Relaxed crystal structures

Hf2Zn3Al3 (Pmmm), relaxed in r2SCAN:
{"group": "Pmmm", "cell": {"a": 4.022, "b": 4.034, "c": 8.001}, "sites": [["Hf", "2q", 0, 0, 0.2515], ["Zn", "1e", 0, 0.5, 0], ["Zn", "2t", 0.5, 0.5, 0.2484], ["Al", "1b", 0.5, 0, 0], ["Al", "1d", 0.5, 0, 0.5], ["Al", "1g", 0, 0.5, 0.5]]}

Hf6Al7 (R-3m), relaxed in r2SCAN:
{"group": "R-3m", "cell": {"a": 5.301, "c": 29.099}, "sites": [["Hf", "6c", 0, 0, 0.1657], ["Hf", "6c", 0, 0, 0.3508], ["Hf", "6c", 0, 0, 0.4543], ["Al", "3a", 0, 0, 0], ["Al", "18h", 0.1643, 0.8357, 0.7424]]}

Hf2Al4C5 (P63mc), relaxed in r2SCAN:
{"group": "P6_3mc", "cell": {"a": 3.318, "c": 27.26}, "sites": [["Hf", "2a", 0, 0, 0.049], ["Hf", "2b", "1/3", "2/3", 0.451], ["Al", "2b", "1/3", "2/3", 0.1328], ["Al", "2b", "1/3", "2/3", 0.7156], ["Al", "2b", "1/3", "2/3", 0.2827], ["Al", "2b", "1/3", "2/3", 0.8671], ["C", "2b", "1/3", "2/3", 0.0004], ["C", "2b", "1/3", "2/3", 0.5996], ["C", "2b", "1/3", "2/3", 0.2039], ["C", "2b", "1/3", "2/3", 0.7961], ["C", "2a", 0, 0, 0.4014]]}

Hf2Zn3Al3 (P4mm), relaxed in r2SCAN:
{"group": "P4mm", "cell": {"a": 4.029, "c": 8.013}, "sites": [["Hf", "1a", 0, 0, 0], ["Hf", "1a", 0, 0, 0.4967], ["Al", "1b", 0.5, 0.5, -0.013], ["Al", "2c", 0.5, 0, 0.251], ["Zn", "1b", 0.5, 0.5, 0.5033], ["Zn", "2c", 0.5, 0, 0.7449]]}
